Relaxed surfaces of Sr2CuInO3S (P4/nmm)

Miller indices refer to the conventional cell with roughly a = 4.1 Å, c = 15.3 Å. A slab's termination, or an adsorbate's site, needn't be the most stable one. Unless it was free, the lattice is the bulk crystal's, which may come from another functional.

A (102) slab (6 Cu, 6 In, 18 O, 6 S and 12 Sr atoms), relaxed in PBEsol:
48
Lattice="4.0745 0 0 0 17.3601 0 0 0 27.651" pbc="T T F"
O 1.019 2.163 7.659
In 3.056 2.651 8.011
Sr 1.019 17.187 8.851
O 3.056 0.992 9.334
O 3.056 4.127 9.449
Cu 1.019 13.888 9.896
S 3.056 14.957 9.886
Sr 3.056 6.329 10.275
Sr 1.019 3.185 10.637
O 1.019 8.041 10.594
S 1.019 11.792 10.71
O 1.019 0.316 11.267
Cu 3.056 12.926 11.281
In 3.056 0.635 11.444
Sr 3.056 9.641 11.382
O 1.019 5.204 11.804
O 3.056 2.459 12.488
Sr 1.019 15.383 12.479
In 1.019 7.192 12.55
O 3.056 7.477 12.658
Cu 1.019 12.054 13.03
O 3.056 16.705 13.095
Sr 3.056 4.579 13.582
S 3.056 13.308 13.666
S 1.019 9.936 13.985
Sr 1.019 1.306 14.069
O 1.019 6.539 14.556
Cu 3.056 11.191 14.621
O 1.019 15.767 14.993
In 3.056 16.052 15.101
O 1.019 3.425 15.163
Sr 3.056 7.861 15.172
O 3.056 0.68 15.847
In 1.019 5.249 16.207
Sr 1.019 13.603 16.269
O 3.056 5.569 16.384
Cu 1.019 10.318 16.37
S 3.056 11.452 16.941
Sr 3.056 2.699 17.014
O 3.056 15.203 17.057
Sr 1.019 16.915 17.376
S 1.019 8.288 17.765
Cu 3.056 9.357 17.755
O 1.019 1.757 18.202
O 1.019 4.892 18.317
Sr 3.056 6.057 18.8
In 1.019 3.233 19.64
O 3.056 3.721 19.992

A (101) slab (6 Cu, 6 In, 18 O, 6 S and 12 Sr atoms), relaxed in PBEsol with the first 20 atoms held:
48
Lattice="4.0745 0 0 0 15.8609 0 0 0 27.0267" pbc="T T F"
In 1.019 9.076 11.351
O 3.056 9.451 11.451
O 1.019 2.223 11.638
In 3.056 2.598 11.738
S 1.019 12.273 12.201
O 3.056 4.618 12.274
Cu 3.056 13.506 12.529
Sr 3.056 6.871 12.873
Sr 1.019 0.232 13.217
O 1.019 8.928 13.42
O 3.056 1.7 13.607
Sr 3.056 10.396 13.81
Sr 1.019 3.756 14.153
Cu 1.019 12.982 14.498
O 1.019 6.01 14.752
S 3.056 14.216 14.826
In 1.019 8.029 15.289
O 3.056 8.404 15.389
O 1.019 1.176 15.576
In 3.056 1.551 15.675
O 1.019 3.214 7.668
In 3.056 3.725 7.888
S 1.019 13.611 8.381
O 3.056 5.501 8.918
Cu 3.056 14.234 9.112
Sr 1.019 1.144 9.326
Sr 3.056 7.776 9.297
O 1.019 9.636 9.287
O 3.056 2.47 9.577
Sr 3.056 11.245 9.676
Sr 1.019 4.777 10.303
Cu 1.019 13.85 10.646
O 1.019 7.028 10.94
S 3.056 15.395 11.091
S 1.019 11.093 15.936
O 3.056 3.599 16.086
Cu 3.056 12.638 16.381
Sr 3.056 5.851 16.724
O 1.019 8.158 17.45
Sr 1.019 15.243 17.351
O 3.056 0.991 17.74
Sr 1.019 2.851 17.73
Sr 3.056 9.484 17.7
Cu 1.019 12.254 17.915
O 1.019 5.126 18.109
S 3.056 12.877 18.645
In 1.019 6.902 19.139
O 3.056 7.413 19.359

A (110) slab (8 Cu, 8 In, 24 O, 8 S and 16 Sr atoms), relaxed in PBEsol with the first 26 atoms held:
64
Lattice="5.7623 0 0 0 15.3286 0 0 0 26.9245" pbc="T T F"
S 2.881 1.276 12.022
Sr 0 2.677 12.022
In 2.881 4.584 12.022
Sr 0 6.324 12.022
O 2.881 6.673 12.022
O 0 8.655 12.022
Sr 2.881 9.005 12.022
In 0 10.745 12.022
Sr 2.881 12.652 12.022
S 0 14.053 12.022
Cu 1.441 0 13.462
Cu 4.322 0 13.462
O 1.441 4.195 13.462
O 4.322 4.195 13.462
O 1.441 11.133 13.462
O 4.322 11.133 13.462
S 0 1.276 14.903
Sr 2.881 2.677 14.903
In 0 4.584 14.903
Sr 2.881 6.324 14.903
O 0 6.673 14.903
O 2.881 8.655 14.903
Sr 0 9.005 14.903
In 2.881 10.745 14.903
Sr 0 12.652 14.903
S 2.881 14.053 14.903
O 1.749 4.585 7.988
O 4.656 10.742 7.995
Cu 4.095 15.284 8.595
S 2.618 13.841 9.043
Sr 2.646 2.72 9.104
In 0.071 4.693 9.089
In 2.964 10.664 9.083
Sr 5.561 12.611 9.099
S 5.673 1.287 9.174
Sr 2.91 6.38 9.336
Sr 0.032 8.975 9.342
O 5.375 6.663 9.51
O 2.497 8.681 9.493
O 4.172 4.148 10.287
O 1.301 11.18 10.309
Cu 1.535 15.276 10.531
O 1.297 4.215 10.74
O 4.175 11.083 10.753
Cu 4.5 0.178 10.919
Cu 1.618 0.178 16.005
O 4.178 4.215 16.184
O 1.294 11.083 16.171
Cu 4.416 15.276 16.394
O 1.291 4.148 16.637
O 4.182 11.18 16.616
O 2.494 6.663 17.414
O 5.379 8.681 17.432
Sr 0.028 6.38 17.588
Sr 2.913 8.975 17.583
S 2.792 1.287 17.751
Sr 5.527 2.72 17.82
In 2.953 4.693 17.836
In 0.083 10.664 17.841
Sr 2.68 12.611 17.825
S 5.499 13.841 17.881
Cu 1.214 15.284 18.33
O 4.631 4.585 18.937
O 1.775 10.742 18.929

A (211) slab (12 Cu, 12 In, 36 O, 12 S and 24 Sr atoms), relaxed in PBEsol with the first 36 atoms held:
96
Lattice="9.1109 0 0 -3.6444 15.4365 0 0 0 26.1709" pbc="T T F"
Sr 3.189 13.585 11.14
O 5.011 5.08 11.233
O -1.367 12.077 11.319
Sr 0.456 3.572 11.412
Sr 3.189 9.964 11.57
Cu 5.011 0.914 11.728
O 3.189 7.649 11.845
S -3.189 15.084 11.879
O 7.744 5.188 12.138
In 3.189 5.573 12.092
O 1.367 12.185 12.224
In 5.922 11.799 12.269
S 3.189 2.289 12.482
O 5.922 9.724 12.516
Cu 7.744 1.022 12.633
Sr 5.922 7.409 12.791
Sr -0.456 13.8 12.949
O 1.367 5.295 13.043
O 4.1 12.292 13.128
Sr 5.922 3.787 13.222
Sr -0.456 10.179 13.38
Cu 1.367 1.129 13.538
O -0.456 7.864 13.655
S 2.278 15.299 13.688
O 4.1 5.403 13.947
In -0.456 5.788 13.901
O -2.278 12.4 14.033
In 2.278 12.014 14.079
S -0.456 2.504 14.292
O 2.278 9.939 14.326
Cu 4.1 1.237 14.443
Sr 2.278 7.624 14.601
Sr 5.011 14.015 14.759
O 6.833 5.51 14.852
O 0.456 12.507 14.938
Sr 2.278 4.002 15.031
S 1.542 3.032 7.303
O 5.748 11.374 7.711
Sr 7.62 2.943 8.037
S 3.984 15.299 8.284
Sr 1.338 9.458 8.438
O 5.86 4.444 8.504
In 1.299 5.148 8.492
In 4.01 11.431 8.614
Cu 2.005 1.401 8.655
O 1.575 7.136 8.665
O -0.615 10.948 8.737
Sr -2.124 12.927 8.91
O 3.762 9.39 9.191
S 3.606 0.012 9.382
Cu 5.785 0.488 9.375
O -0.469 4.641 9.43
O 2.231 11.947 9.423
Sr 4.028 7.096 9.477
Sr 4.197 3.328 9.685
Sr 6.55 9.773 9.654
Cu 8.977 0.323 9.893
In 6.802 5.4 10.129
O 6.572 7.463 10.236
O 2.357 4.815 10.275
In 0.429 11.497 10.442
O 5.009 12.027 10.406
S 6.754 2.125 10.855
O 0.794 9.479 10.924
Cu 2.3 0.708 11.051
Sr 0.46 7.217 11.157
Sr 5.007 10.371 15.013
Cu 6.811 1.443 15.119
O 4.673 8.109 15.247
S 2.357 0.026 15.316
In 5.038 6.09 15.729
O 0.458 5.56 15.765
O -1.106 10.125 15.935
O 3.11 12.772 15.896
In -1.336 12.187 16.041
Cu 0.134 1.828 16.278
Sr -1.084 7.814 16.517
Sr 1.269 14.26 16.486
O 3.236 5.641 16.748
Sr 1.438 10.491 16.694
O 5.936 12.946 16.74
Cu 3.326 1.663 16.796
S 5.505 2.139 16.789
O 1.704 8.197 16.98
Sr 7.591 4.66 17.261
O 6.082 6.639 17.434
Cu 7.106 0.75 17.516
O 3.892 10.451 17.506
In 1.457 6.156 17.557
Sr 4.128 8.129 17.732
In 4.168 12.439 17.679
O -0.394 13.143 17.667
S 1.483 2.289 17.887
Sr -2.153 14.645 18.134
O -0.281 6.214 18.46
S 3.924 14.555 18.868

A (201) slab (12 Cu, 12 In, 36 O, 12 S and 24 Sr atoms), relaxed in PBEsol with the first 36 atoms held:
96
Lattice="4.0745 0 0 0 30.9268 0 0 0 27.8533" pbc="T T F"
S 1.019 13.259 11.739
Cu 3.056 14.524 11.907
Cu 1.019 29.987 11.907
S 3.056 0.325 12.075
Sr 1.019 17.177 12.26
O 1.019 3.219 12.46
In 3.056 3.604 12.511
O 3.056 18.683 12.46
Sr 1.019 20.793 12.74
O 3.056 5.676 12.786
O 1.019 23.104 13.047
Sr 3.056 7.987 13.093
In 1.019 25.175 13.323
O 1.019 10.097 13.374
O 3.056 25.56 13.374
Sr 3.056 11.602 13.574
S 1.019 28.454 13.759
Cu 1.019 14.256 13.927
Cu 3.056 29.719 13.927
S 3.056 15.52 14.095
Sr 1.019 1.446 14.279
O 3.056 2.951 14.479
O 1.019 18.414 14.479
In 3.056 18.799 14.531
Sr 1.019 5.061 14.76
O 3.056 20.871 14.806
O 1.019 7.372 15.067
Sr 3.056 23.182 15.113
In 1.019 9.443 15.342
O 3.056 9.828 15.393
O 1.019 25.292 15.393
Sr 3.056 26.797 15.593
S 1.019 12.722 15.778
Cu 3.056 13.987 15.946
Cu 1.019 29.451 15.946
S 3.056 30.715 16.114
S 1.019 14.18 7.741
Sr 1.019 17.678 8.298
O 3.056 19.135 8.263
O 1.019 3.774 8.401
Cu 3.056 14.893 8.392
In 3.056 4.311 8.54
O 1.019 10.37 9.124
Sr 1.019 21.228 9.07
Sr 3.056 11.964 9.235
In 1.019 25.514 9.218
O 3.056 25.908 9.255
O 3.056 6.192 9.384
Sr 3.056 8.499 9.445
O 1.019 23.464 9.496
S 1.019 29.21 9.69
Cu 1.019 14.6 9.974
Sr 1.019 1.94 10.241
S 3.056 16.248 10.224
Cu 3.056 29.969 10.189
O 3.056 3.256 10.386
O 1.019 18.973 10.404
In 3.056 19.172 10.414
O 3.056 21.282 10.674
Sr 1.019 5.665 10.808
Sr 3.056 23.667 11.043
O 1.019 8.021 11.144
In 1.019 10.153 11.261
O 3.056 10.47 11.259
O 1.019 25.87 11.312
Sr 3.056 27.245 11.442
Sr 1.019 16.729 16.412
O 3.056 18.105 16.541
O 1.019 2.578 16.594
In 3.056 2.895 16.593
O 3.056 5.027 16.709
Sr 1.019 20.308 16.81
Sr 3.056 7.383 17.045
O 1.019 22.692 17.18
In 1.019 24.803 17.439
O 3.056 25.001 17.449
O 1.019 9.791 17.467
Sr 3.056 11.108 17.612
S 1.019 27.727 17.629
Cu 1.019 14.005 17.664
Cu 3.056 29.375 17.88
S 3.056 14.764 18.163
Sr 1.019 4.548 18.408
O 3.056 20.51 18.357
O 1.019 6.856 18.469
Sr 1.019 1.084 18.619
O 1.019 18.066 18.598
In 3.056 18.461 18.635
O 3.056 2.678 18.729
Sr 3.056 22.746 18.783
In 1.019 8.737 19.313
O 3.056 9.274 19.452
Cu 1.019 29.082 19.461
O 1.019 24.84 19.59
Sr 3.056 26.296 19.555
S 3.056 29.795 20.112

A (106) slab (10 Cu, 10 In, 30 O, 10 S and 20 Sr atoms), relaxed in PBEsol with the first 30 atoms held:
80
Lattice="4.0745 0 0 0 28.8553 0 0 0 25.7557" pbc="T T F"
O 3.056 27.002 10.947
O 1.019 22.234 11.012
Sr 3.056 0.68 11.151
Sr 1.019 17.543 11.201
S 1.019 3.15 11.256
Cu 1.019 5.554 11.255
O 3.056 12.961 11.562
O 1.019 25.276 12.029
Cu 3.056 3.828 12.337
S 3.056 6.232 12.336
Sr 1.019 8.702 12.44
Sr 3.056 20.694 12.39
O 1.019 11.235 12.645
O 3.056 16.003 12.58
In 1.019 23.344 12.782
In 3.056 11.441 12.973
O 3.056 23.55 13.111
O 1.019 18.782 13.176
Sr 3.056 26.083 13.316
Cu 1.019 2.102 13.419
Sr 1.019 14.091 13.365
S 1.019 28.553 13.42
O 3.056 9.509 13.727
O 1.019 21.824 14.193
Cu 3.056 0.376 14.501
S 3.056 2.78 14.5
Sr 1.019 5.25 14.605
Sr 3.056 17.242 14.555
O 3.056 12.551 14.744
O 1.019 7.783 14.809
O 3.056 0.377 7.654
O 1.019 3.039 7.943
In 1.019 1.048 8.042
S 3.056 13.067 8.045
Sr 1.019 15.235 8.066
O 1.019 18.484 8.181
Sr 3.056 26.939 8.218
Cu 3.056 10.97 8.415
O 3.056 22.087 8.614
Sr 3.056 4.024 8.663
In 3.056 18.299 8.666
O 1.019 25.785 8.809
Sr 1.019 21.043 8.888
S 1.019 6.321 9.029
O 3.056 16.225 8.996
Cu 1.019 8.529 9.382
S 3.056 9.468 9.938
O 1.019 28.842 9.862
Cu 3.056 6.94 10.085
Sr 3.056 23.755 10.097
Sr 1.019 12.202 10.3
O 1.019 14.78 10.475
O 3.056 18.99 10.625
In 1.019 26.808 10.641
In 3.056 14.93 10.775
In 1.019 19.855 14.981
In 3.056 7.977 15.115
O 1.019 15.795 15.131
O 3.056 20.004 15.281
Sr 3.056 22.583 15.456
Sr 1.019 11.03 15.659
Cu 1.019 27.845 15.67
S 1.019 25.317 15.818
O 3.056 5.943 15.894
Cu 3.056 26.256 16.373
S 3.056 28.464 16.726
O 1.019 18.56 16.759
O 3.056 9 16.947
Sr 3.056 13.742 16.867
Sr 1.019 1.906 17.093
O 1.019 12.698 17.142
In 1.019 16.486 17.089
Cu 1.019 23.814 17.341
Sr 1.019 7.846 17.538
O 3.056 16.301 17.575
In 3.056 4.882 17.714
Sr 3.056 19.55 17.689
S 1.019 21.718 17.711
O 3.056 2.891 17.813
O 1.019 5.553 18.102

A (001) slab (2 Cu, 2 In, 6 O, 2 S and 4 Sr atoms), relaxed in PBEsol:
16
Lattice="4.0745 0 0 0 4.0745 0 0 0 28.7469" pbc="T T F"
O 3.401 3.038 7.703
Sr 0.7 1.001 8.056
In 3.006 3.038 9.756
O 3.063 1.001 10.118
O 0.993 3.038 10.236
Sr 1.008 1 11.704
S 3.045 3.037 13.103
Cu 3.043 1 14.38
Cu 1.01 3.041 14.38
S 1.006 1.001 15.658
Sr 3.044 3.039 17.056
O 1.007 3.024 18.524
O 3.044 1.019 18.642
In 1.007 0.963 19.004
Sr 3.044 2.731 20.704
O 1.007 1.358 21.057

A (103) slab (16 Cu, 16 In, 48 O, 16 S and 32 Sr atoms), relaxed in PBEsol with the first 48 atoms held:
128
Lattice="8.1491 0 0 0 19.6057 0 0 0 28.2214" pbc="T T F"
Sr 1.019 15.983 11.798
Sr 5.093 15.983 11.798
O 1.019 3.592 12.339
O 5.093 3.592 12.339
O 1.019 6.799 12.291
O 5.093 6.799 12.291
S 1.019 10.352 12.519
S 5.093 10.352 12.519
S 3.056 13.617 12.517
S 7.13 13.617 12.517
O 3.056 0.772 12.697
O 7.13 0.772 12.697
O 3.056 17.17 12.744
O 7.13 17.17 12.744
Sr 3.056 7.987 13.238
Sr 7.13 7.987 13.238
Cu 3.056 11.349 13.314
Cu 7.13 11.349 13.314
In 1.019 5.225 13.642
In 5.093 5.225 13.642
O 3.056 5.529 13.884
O 7.13 5.529 13.884
Sr 1.019 18.834 14.071
Sr 5.093 18.834 14.071
Sr 3.056 2.595 14.15
Sr 7.13 2.595 14.15
O 1.019 15.9 14.337
O 5.093 15.9 14.337
In 3.056 16.203 14.579
In 7.13 16.203 14.579
Cu 1.019 10.079 14.907
Cu 5.093 10.079 14.907
Sr 1.019 13.442 14.983
Sr 5.093 13.442 14.983
O 1.019 1.051 15.525
O 5.093 1.051 15.525
O 1.019 4.259 15.477
O 5.093 4.259 15.477
S 1.019 7.811 15.704
S 5.093 7.811 15.704
S 3.056 11.077 15.703
S 7.13 11.077 15.703
O 3.056 14.63 15.93
O 7.13 14.63 15.93
O 3.056 17.837 15.882
O 7.13 17.837 15.882
Sr 3.056 5.446 16.424
Sr 7.13 5.446 16.424
O 0.989 1.51 7.554
O 5.074 1.082 7.76
In 3.062 1.524 8.109
In 7.068 1.57 8.117
Sr 3.18 7.516 8.234
Sr 1.029 3.952 8.316
Sr 0.992 18.274 8.668
Sr 5.097 18.316 8.653
O 1.271 9.136 8.82
O 4.887 9.191 8.837
Cu 0.949 14.875 9.039
Cu 5.146 14.871 9.04
Sr 7.171 10.152 9.233
S 3.047 15.95 9.235
S 7.121 16.022 9.181
O 1.444 5.975 9.252
O 2.997 19.407 9.329
S 1.006 12.666 9.365
S 5.098 12.665 9.365
O 7.178 19.48 9.365
O 4.858 5.969 9.497
O 7.334 3.046 9.627
O 2.809 2.913 9.694
Sr 3.044 10.441 9.937
Cu 7.125 13.458 10.173
Cu 3.052 13.726 10.162
In 0.994 7.735 10.374
In 5.145 7.833 10.429
O 7.159 8.203 10.734
O 3.057 8.086 10.766
Sr 4.968 1.827 10.871
Sr 6.787 5.114 10.869
Sr 0.96 1.751 11.02
Sr 3.074 5.164 10.985
O 1.006 18.428 11.124
O 5.08 18.486 11.092
In 3.04 18.743 11.362
In 7.117 18.754 11.371
Cu 0.984 12.523 11.688
Cu 5.122 12.526 11.685
Cu 3.027 8.903 16.536
Cu 7.166 8.906 16.533
In 1.033 2.675 16.85
In 5.109 2.685 16.859
O 3.069 2.943 17.129
O 7.143 3.001 17.098
Sr 7.189 0.073 17.202
Sr 5.075 16.265 17.236
Sr 1.362 16.315 17.353
Sr 3.181 19.602 17.351
O 0.99 13.226 17.488
O 5.092 13.342 17.456
In 3.004 13.596 17.792
In 7.155 13.693 17.847
Cu 1.024 7.971 18.048
Cu 5.097 7.703 18.059
Sr 5.105 10.988 18.284
O 5.34 18.515 18.527
O 0.815 18.383 18.595
O 3.291 15.46 18.724
O 0.971 1.949 18.856
O 5.152 2.022 18.893
S 3.051 8.764 18.857
S 7.143 8.763 18.856
S 1.028 5.407 19.041
S 5.102 5.479 18.987
Sr 0.978 11.277 18.989
O 6.705 15.454 18.97
Cu 3.003 6.558 19.181
Cu 7.2 6.554 19.182
O 3.262 12.237 19.384
O 6.878 12.293 19.401
Sr 3.052 3.113 19.568
Sr 7.157 3.154 19.553
Sr 7.12 17.477 19.906
Sr 4.97 13.913 19.988
In 1.081 0.254 20.104
In 5.087 0.3 20.112
O 3.075 0.741 20.462
O 7.16 0.313 20.668

A (100) slab (6 Cu, 6 In, 18 O, 6 S and 12 Sr atoms), relaxed in PBEsol with the first 16 atoms held:
48
Lattice="4.0745 0 0 0 15.3286 0 0 0 25.5863" pbc="T T F"
Cu 3.056 0 11.775
S 1.019 1.276 11.775
O 3.056 4.195 11.775
In 1.019 4.584 11.775
O 1.019 6.673 11.775
Sr 1.019 9.005 11.775
O 3.056 11.133 11.775
Sr 1.019 12.652 11.775
Cu 1.019 0 13.812
Sr 3.056 2.677 13.812
O 1.019 4.195 13.812
Sr 3.056 6.324 13.812
O 3.056 8.655 13.812
In 3.056 10.745 13.812
O 1.019 11.133 13.812
S 3.056 14.053 13.812
O 3.056 4.393 7.623
O 3.056 11.202 7.552
S 1.019 0.771 7.669
In 1.019 4.836 7.672
Sr 1.019 12.685 7.774
Sr 1.019 9.094 8.077
Cu 3.056 0.028 8.209
O 1.019 6.812 8.234
Sr 3.056 2.77 9.602
O 1.019 4.14 9.676
Sr 3.056 6.408 9.744
O 3.056 8.801 9.694
In 3.056 10.931 9.685
O 1.019 11.117 9.697
Cu 1.019 0.12 9.862
S 3.056 13.816 9.892
S 1.019 1.513 15.694
Cu 3.056 15.209 15.725
Sr 1.019 8.92 15.842
O 3.056 4.212 15.89
In 1.019 4.398 15.901
O 1.019 6.528 15.892
O 3.056 11.189 15.91
Sr 1.019 12.559 15.984
O 3.056 8.517 17.353
Cu 1.019 15.301 17.377
Sr 3.056 6.235 17.509
Sr 3.056 2.643 17.812
In 3.056 10.493 17.914
S 3.056 14.558 17.917
O 1.019 4.127 18.035
O 1.019 10.936 17.963
